Relaxed structures: P63/mmc NbSe2(0001) on Fm-3m Pb(111)

1 cell of NbSe2(0001) on 1 of Pb(111), with [2-1-10] along [10-1]; the film is strained by +1.2% and +1.2% in the plane and −0.8% along its normal. The learned potential PET-MAD placed the film on the substrate, for up to three pairs of terminations. DFT then relaxed up to 6 Å on each side of the interface, with the rest of the substrate held and the rest of the film rigid, and the same atoms of each slab alone.

The interface (2 Nb, 5 Pb and 4 Se atoms), relaxed in r2SCAN+rVV10:
11
Lattice="3.5091 0 0 -1.7545 3.0389 0 0 0 38.4" pbc="T T F"
Pb 0.012 2.028 7.265
Pb 0.001 0.002 10.021
Pb 1.754 1.013 12.945
Pb -0.085 2.09 15.741
Pb -0.055 0.22 18.708
Se 0.156 0.39 21.66
Nb 0.152 2.417 23.31
Se 0.153 0.391 24.93
Se 1.9 1.415 27.902
Nb 0.146 2.425 29.533
Se 1.897 1.41 31.184

The strained slab of P63/mmc NbSe2(0001) alone (2 Nb and 4 Se atoms), relaxed in r2SCAN+rVV10:
6
Lattice="3.5091 0 0 -1.7545 3.0389 0 0 0 23.04" pbc="T T F"
Se 0.148 0.406 6.721
Nb 0.153 2.429 8.379
Se 0.151 0.404 10.017
Se 1.89 1.425 12.99
Nb 0.137 2.435 14.621
Se 1.888 1.42 16.272
